Relaxed surfaces of TiHfN2 (I41/amd)

Miller indices refer to the conventional cell with roughly a = 4.4 Å, c = 8.8 Å. A slab's termination, or an adsorbate's site, needn't be the most stable one. Unless it was free, the lattice is the bulk crystal's, which may come from another functional.

A (001) slab (4 Hf, 8 N and 4 Ti atoms), relaxed in r2SCAN:
16
Lattice="4.4046 0 0 0 4.4046 0 0 0 21.6199" pbc="T T F"
N 2.202 0 7.463
N 0 2.202 7.496
Hf 0 0 7.565
Ti 2.202 2.202 7.696
N 0 0 9.641
Ti 2.202 0 9.744
N 2.202 2.202 9.674
Hf 0 2.202 9.767
Ti 0 0 11.876
N 0 2.202 11.946
Hf 2.202 2.202 11.853
N 2.202 0 11.979
Ti 0 2.202 13.924
Hf 2.202 0 14.055
N 2.202 2.202 14.124
N 0 0 14.157

A (001) slab with H added as an adsorbate (1 H, 8 Hf, 16 N and 8 Ti atoms), relaxed in r2SCAN with the first 16 atoms held:
33
Lattice="4.4046 4.4046 0 -4.4046 4.4046 0 0 0 21.6199" pbc="T T F"
N 0 2.202 6.246
N -2.202 4.405 6.213
N 2.202 4.405 6.213
N 0 6.607 6.246
Hf 0 0 6.315
Hf 0 4.405 6.315
Ti -2.202 2.202 6.446
Ti 2.202 2.202 6.446
N 0 0 8.391
N -2.202 2.202 8.424
N 2.202 2.202 8.424
N 0 4.405 8.391
Hf 0 2.202 8.517
Ti -2.202 4.405 8.494
Ti 2.202 4.405 8.494
Hf 0 6.607 8.517
Hf -2.202 2.24 10.636
Ti -4.349 4.405 10.647
Ti -0.055 4.405 10.647
Hf -2.202 6.569 10.636
N 0 2.202 10.704
N -2.202 4.405 10.718
N 2.202 4.405 10.744
N 0 6.607 10.704
Ti 0 2.203 12.689
Ti 0 6.606 12.689
Hf 2.203 4.405 12.808
N 0 0 12.851
N 2.202 2.205 12.859
N 0 4.405 12.851
N 2.202 6.604 12.859
Hf -2.203 4.405 13.124
H -2.203 4.405 15.001

A (001) slab with H added as an adsorbate (1 H, 8 Hf, 16 N and 8 Ti atoms), relaxed in r2SCAN with the first 16 atoms held:
33
Lattice="4.4046 4.4046 0 -4.4046 4.4046 0 0 0 21.6199" pbc="T T F"
N 0 2.202 6.246
N -2.202 4.405 6.213
N 2.202 4.405 6.213
N 0 6.607 6.246
Hf 0 0 6.315
Hf 0 4.405 6.315
Ti -2.202 2.202 6.446
Ti 2.202 2.202 6.446
N 0 0 8.391
N -2.202 2.202 8.424
N 2.202 2.202 8.424
N 0 4.405 8.391
Hf 0 2.202 8.517
Ti -2.202 4.405 8.494
Ti 2.202 4.405 8.494
Hf 0 6.607 8.517
Hf -2.181 2.202 10.621
Hf 2.181 2.202 10.621
Ti 0 0.021 10.659
N 0 2.202 10.703
Ti 0 4.383 10.659
N 0 6.607 10.705
N -2.202 4.405 10.755
N 2.202 4.405 10.755
Ti 0 6.607 12.672
Hf -2.202 4.405 12.846
Hf 2.202 4.405 12.846
Ti 0 2.202 12.87
N 0 4.431 12.863
N -2.177 6.607 12.851
N 2.177 6.607 12.851
N 0 8.782 12.863
H 0 2.202 14.645
